Relaxed surfaces of Na3IrAu2Sn3 (P-62m)

Miller indices refer to the conventional cell with roughly a = 7.6 Å, c = 3.8 Å. A slab's termination, or an adsorbate's site, needn't be the most stable one. Unless it was free, the lattice is the bulk crystal's, which may come from another functional.

A (10-10) slab (4 Au, 2 Ir, 6 Na and 6 Sn atoms), relaxed in r2SCAN:
18
Lattice="3.9171 0 0 0 7.5492 0 0 0 26.6641" pbc="T T F"
Na 0 5.421 7.416
Au 1.959 0.055 8.123
Sn 1.959 2.788 8.433
Ir 0 3.759 10.039
Sn 1.959 5.65 10.094
Na 0 0.699 10.158
Sn 1.959 2.787 11.697
Au 1.959 7.535 12.267
Na 0 5.277 12.706
Na 0 1.502 13.958
Au 1.959 3.76 14.398
Sn 1.959 6.561 14.967
Na 0 4.474 16.506
Sn 1.959 1.875 16.57
Ir 0 7.533 16.625
Sn 1.959 6.563 18.231
Au 1.959 3.83 18.541
Na 0 1.646 19.248

A (11-20) slab (6 Au, 3 Ir, 9 Na and 9 Sn atoms), relaxed in r2SCAN with the first 9 atoms held:
27
Lattice="3.9171 0 0 0 13.0756 0 0 0 25.2276" pbc="T T F"
Sn 1.959 6.538 11.185
Na 0 3.885 11.558
Na 0 9.191 11.558
Na 0 0 12.379
Au 1.959 2.179 13.09
Ir 0 6.538 13.09
Au 1.959 10.896 13.09
Sn 1.959 4.887 14.043
Sn 1.959 8.188 14.043
Sn 1.959 0 7.469
Na 0 2.711 7.748
Na 0 10.364 7.748
Na 0 6.538 8.53
Ir 0 0 9.332
Au 1.959 4.325 9.423
Au 1.959 8.751 9.423
Sn 1.959 1.647 10.251
Sn 1.959 11.429 10.251
Sn 1.959 0 14.949
Na 0 2.592 15.257
Na 0 10.483 15.257
Na 0 6.538 16.372
Au 1.959 4.15 16.696
Au 1.959 8.925 16.696
Ir 0 0 16.865
Sn 1.959 1.621 17.767
Sn 1.959 11.455 17.767

A (11-21) slab (8 Au, 4 Ir, 12 Na and 12 Sn atoms), relaxed in r2SCAN with the first 18 atoms held:
36
Lattice="8.5049 0 0 -1.5463 8.3632 0 0 0 24.3331" pbc="T T F"
Au 6.057 0.465 10.128
Au -0.644 6.04 10.128
Na 6.328 3.457 10.384
Na 2.249 6.851 10.384
Sn 3.552 1.689 10.814
Sn 1.015 3.8 10.814
Na 0.444 0.534 10.975
Ir 3.608 4.336 11.487
Sn 5.356 6.437 11.474
Au 7.861 2.633 12.846
Au 1.16 8.208 12.846
Na 5.599 0.656 13.102
Na -0.373 5.625 13.102
Sn 5.356 3.857 13.532
Sn 2.819 5.968 13.532
Na 2.249 2.702 13.693
Sn 0.201 0.242 14.192
Ir 5.412 6.505 14.205
Na 4.377 1.126 7.438
Na 0.311 4.509 7.438
Au 5.959 3.55 7.619
Au 2.408 6.505 7.619
Na 5.521 6.635 8.035
Sn 7.781 1.537 8.099
Sn 0.096 7.931 8.099
Sn 3.49 4.194 8.677
Ir 1.774 2.133 8.888
Au 4.499 2.024 15.611
Au 1.172 4.792 15.611
Na 7.358 2.962 16.114
Na 1.575 7.774 16.114
Sn 7.249 6.195 16.281
Sn 4.773 8.255 16.281
Na 4.085 4.909 16.537
Ir 0.359 0.431 16.708
Sn 2.003 2.407 16.872

A (20-21) slab (20 Au, 10 Ir, 30 Na and 30 Sn atoms), relaxed in r2SCAN with the first 28 atoms held:
90
Lattice="10.8796 0 0 -5.2383 14.1605 0 0 0 27.3688" pbc="T T F"
Au 1.612 4.621 11.593
Na -1.355 5.157 11.647
Au -1.007 11.701 11.593
Na -3.974 12.237 11.647
Sn 6.39 4.396 12.43
Sn 3.771 11.476 12.43
Na 3.515 2.934 13.212
Na 0.896 10.014 13.212
Au 1.612 0.596 13.266
Au -1.007 7.677 13.266
Na 9.525 0.257 13.684
Sn 6.39 1.348 13.697
Sn 0.315 3.125 13.672
Ir 8.462 3.13 13.684
Na 6.906 7.337 13.684
Sn 3.771 8.428 13.697
Sn -2.304 10.205 13.672
Ir 5.843 10.211 13.684
Au 4.432 5.664 14.103
Au 1.813 12.745 14.103
Na 1.466 6.2 14.157
Na -1.153 13.28 14.157
Sn -1.668 5.439 14.939
Sn -4.288 12.519 14.939
Na 6.336 3.977 15.721
Na 3.717 11.057 15.721
Au 4.432 1.64 15.776
Au 1.813 8.72 15.776
Sn -1.823 9.195 7.616
Na 5.994 7.906 7.992
Na -1.43 12.392 8.03
Na 8.795 0.879 8.082
Na 0.977 5.153 8.415
Au 3.862 5.657 8.449
Au 1.446 12.789 8.475
Sn 5.448 1.077 8.606
Sn -1.938 6.465 8.643
Sn 2.778 8.171 8.576
Sn -4.376 13.465 8.714
Na 6.418 4.219 8.892
Na 4.052 11.234 8.91
Ir 0.179 8.125 8.967
Au -3.789 10.706 9.024
Ir 2.867 0.89 9.055
Au 9.235 3.764 9.23
Sn 3.427 3.345 9.872
Sn 0.876 10.512 9.892
Na 0.552 1.972 10.589
Au 7.007 6.596 10.693
Au 4.44 13.684 10.684
Na -2.019 8.978 10.809
Ir 5.552 2.116 11.119
Ir 2.952 9.194 11.131
Sn 5.658 9.18 11.136
Sn 8.253 2.034 11.151
Na 4.081 6.302 11.216
Na 1.474 13.388 11.25
Sn 0.994 7.315 11.306
Sn 3.622 0.225 11.381
Sn 3.163 4.077 16.044
Sn 0.519 11.161 16.014
Na 1.459 1.293 16.139
Na -1.175 8.397 16.135
Sn 9.338 2.452 16.221
Sn 6.643 9.53 16.229
Ir -2.206 11.303 16.236
Ir 0.477 4.267 16.258
Na 4.361 7.297 16.557
Au 7.308 6.682 16.691
Au 4.633 13.773 16.662
Na 6.951 0.336 16.775
Sn 1.195 6.623 17.484
Sn -1.401 13.629 17.488
Au 7.444 3.094 18.147
Au 4.55 9.772 18.339
Ir 0.681 12.202 18.325
Ir 3.213 5.188 18.392
Na -4.35 12.188 18.409
Na -1.576 5.243 18.516
Sn 3.244 12.273 18.634
Sn 5.888 5.326 18.741
Sn 1.217 3.519 18.79
Sn -1.389 10.665 18.759
Au 1.959 0.881 18.907
Na 4.522 2.403 18.946
Au -0.646 8.041 18.915
Na 9.717 1.223 19.275
Na 7.17 8.339 19.356
Na 1.71 9.652 19.564
Sn 3.986 7.333 19.73

A (10-11) slab (8 Au, 4 Ir, 12 Na and 12 Sn atoms), relaxed in r2SCAN with the first 14 atoms held:
36
Lattice="7.5492 0 0 3.7746 7.6214 0 0 0 27.9441" pbc="T T F"
Sn 0.953 1.604 11.618
Au 3.775 1.15 11.89
Na 3.064 4.026 12.45
Ir 7.549 4.026 12.45
Au 3.775 6.902 13.01
Sn 8.502 6.449 13.282
Na 6.017 1.751 13.814
Sn 5.644 5.033 14.13
Na 2.243 0.694 14.447
Sn 8.502 3.617 14.978
Au 3.775 3.164 15.25
Na 3.064 6.04 15.81
Ir 7.549 6.04 15.81
Au 7.549 1.294 16.37
Sn 5.86 0.798 7.635
Na 6.117 4.332 7.605
Sn 4.726 7.367 8.32
Au 7.489 6.904 8.585
Na 2.975 2.19 8.827
Ir 7.46 2.104 9.28
Au 3.78 5.017 9.594
Sn 8.495 4.522 9.856
Na 9.76 7.356 10.562
Sn 5.535 3.099 10.793
Na 6.039 6.318 11.117
Sn 4.792 0.864 16.438
Na 5.968 3.773 17.091
Sn 5.577 6.995 17.514
Na 2.086 2.667 17.96
Sn 8.563 5.6 18.401
Au 3.806 5.105 18.695
Ir 3.882 0.426 18.78
Na 6.859 0.463 19.31
Au 7.136 3.541 19.622
Sn 4.55 2.63 19.952
Na 6.146 6.099 20.615

A (21-30) slab (10 Au, 5 Ir, 15 Na and 15 Sn atoms), relaxed in r2SCAN with the first 18 atoms held:
45
Lattice="3.9171 0 0 0 19.9733 0 0 0 27.9573" pbc="T T F"
Ir 0 1.427 11.887
Na 0 10.876 12.352
Na 0 14.846 12.424
Sn 1.959 3.227 12.51
Sn 1.959 8.2 12.486
Au 1.959 17.12 12.71
Sn 1.959 19.959 13.134
Na 0 5.665 13.355
Au 1.959 12.84 13.534
Ir 0 8.56 14.358
Na 0 18.009 14.823
Na 0 2.006 14.895
Sn 1.959 10.361 14.981
Sn 1.959 15.333 14.957
Au 1.959 4.28 15.181
Sn 1.959 7.119 15.605
Na 0 12.798 15.826
Au 1.959 0 16.005
Na 0 16.762 7.473
Sn 1.959 13.944 7.604
Na 0 11.336 8.406
Au 1.959 18.582 8.841
Ir 0 14.32 9.413
Na 0 3.788 9.83
Na 0 7.69 9.918
Sn 1.959 1.089 10.025
Sn 1.959 16.087 10.046
Au 1.959 10.053 10.359
Sn 1.959 12.834 10.617
Na 0 18.51 10.979
Au 1.959 5.69 11.189
Ir 0 15.692 16.843
Na 0 5.1 17.238
Sn 1.959 2.495 17.419
Sn 1.959 17.495 17.419
Au 1.959 11.552 17.491
Na 0 9.156 17.58
Sn 1.959 14.253 18.058
Na 0 0.01 18.198
Au 1.959 6.904 18.36
Ir 0 2.849 19.307
Sn 1.959 4.613 19.894
Na 0 16.413 19.873
Au 1.959 18.719 19.899
Sn 1.959 1.428 20.485

A (30-31) slab (12 Au, 6 Ir, 18 Na and 18 Sn atoms), relaxed in r2SCAN with the first 21 atoms held:
54
Lattice="7.5492 0 0 3.7746 13.4475 0 0 0 26.2463" pbc="T T F"
Sn 1.869 1.956 11.219
Au 7.549 6.439 11.219
Au 3.775 10.921 11.219
Sn 4.727 6.181 11.681
Na 9.792 8.38 11.757
Ir 3.775 3.668 12.171
Na 6.838 3.668 12.171
Na 6.017 12.402 12.585
Sn 4.727 1.154 12.661
Au 7.549 0.897 13.123
Sn 1.869 5.379 13.123
Au 7.549 9.862 13.123
Sn 4.727 9.604 13.585
Na 9.792 11.803 13.661
Ir 3.775 7.091 14.075
Na 6.838 7.091 14.075
Na 2.243 2.378 14.489
Sn 4.727 4.577 14.565
Au 7.549 4.32 15.028
Sn 9.418 8.802 15.028
Au 7.549 13.285 15.028
Au 3.658 12.836 7.702
Na 2.084 1.418 7.907
Sn 8.516 12.657 7.896
Na 3.161 9.972 8.098
Na 5.984 5.527 8.7
Ir 7.696 10.315 8.737
Sn 8.385 7.825 8.782
Sn 5.629 11.867 9.295
Au 7.421 2.848 9.457
Au 3.472 7.297 9.466
Na 2.089 4.826 9.738
Sn 4.665 2.661 9.78
Ir 3.748 0.181 10.229
Na 6.826 0.188 10.363
Na 5.922 8.909 10.601
Sn 8.583 11.212 10.945
Sn 4.819 13.01 15.343
Na 5.987 1.798 15.438
Na 6.787 10.565 15.877
Ir 3.708 10.632 16.048
Na 2.207 5.817 16.508
Sn 4.655 8.139 16.456
Au 7.435 7.902 16.775
Sn 9.268 12.278 16.943
Au 3.761 3.194 16.98
Sn 0.938 2.917 17.358
Ir 7.513 0.39 17.545
Na 6.058 5.315 17.604
Na 2.927 0.675 18.429
Na 9.622 9.3 18.374
Sn 4.659 11.518 18.412
Sn 5.902 2.221 18.578
Au 7.35 11.283 18.577

A (21-31) slab (10 Au, 5 Ir, 15 Na and 15 Sn atoms), relaxed in r2SCAN with the first 17 atoms held:
45
Lattice="8.5049 0 0 0.2578 10.8765 0 0 0 24.9315" pbc="T T F"
Sn 0.201 2.269 10.704
Sn 4.623 10.427 10.724
Au 1.16 7.026 10.893
Ir 6.959 0.238 11.242
Sn 7.16 8.383 11.252
Au 4.51 4.327 11.59
Na 7.403 5.176 11.635
Na 4.053 7.305 11.696
Na 2.977 1.889 12.483
Sn 6.169 2.329 12.814
Sn 2.006 5.048 12.794
Au 2.964 9.805 12.983
Sn 0.201 0.285 13.342
Ir 0.258 3.017 13.332
Au 6.314 7.105 13.68
Na 0.702 7.954 13.725
Na 5.857 10.084 13.786
Na 4.037 10.316 7.418
Na 0.298 1.654 7.574
Au 1.131 9.522 7.751
Na 8.04 7.063 8.141
Sn 7.098 10.283 8.6
Sn 2.876 7.586 8.659
Au 7.625 4.169 8.983
Sn 5.282 5.658 9.111
Ir 5.396 8.315 9.278
Na 5.41 2.348 9.424
Na 2.225 4.455 9.416
Au 2.582 1.356 9.57
Na 1.396 9.921 10.536
Na 4.817 4.664 14.482
Sn 3.854 7.795 14.608
Sn 8.081 5.173 14.955
Au 4.525 1.706 15.124
Sn 2.087 3.237 15.375
Ir 2.143 5.915 15.429
Au 8.044 9.881 15.806
Na 2.145 0.075 16.032
Na 7.391 2.064 16.057
Au 6.235 4.805 16.905
Sn 5.513 10.547 16.92
Sn 1.352 8.013 16.979
Ir 3.907 8.549 17.011
Sn 3.849 5.95 17.486
Na 6.739 7.617 17.487
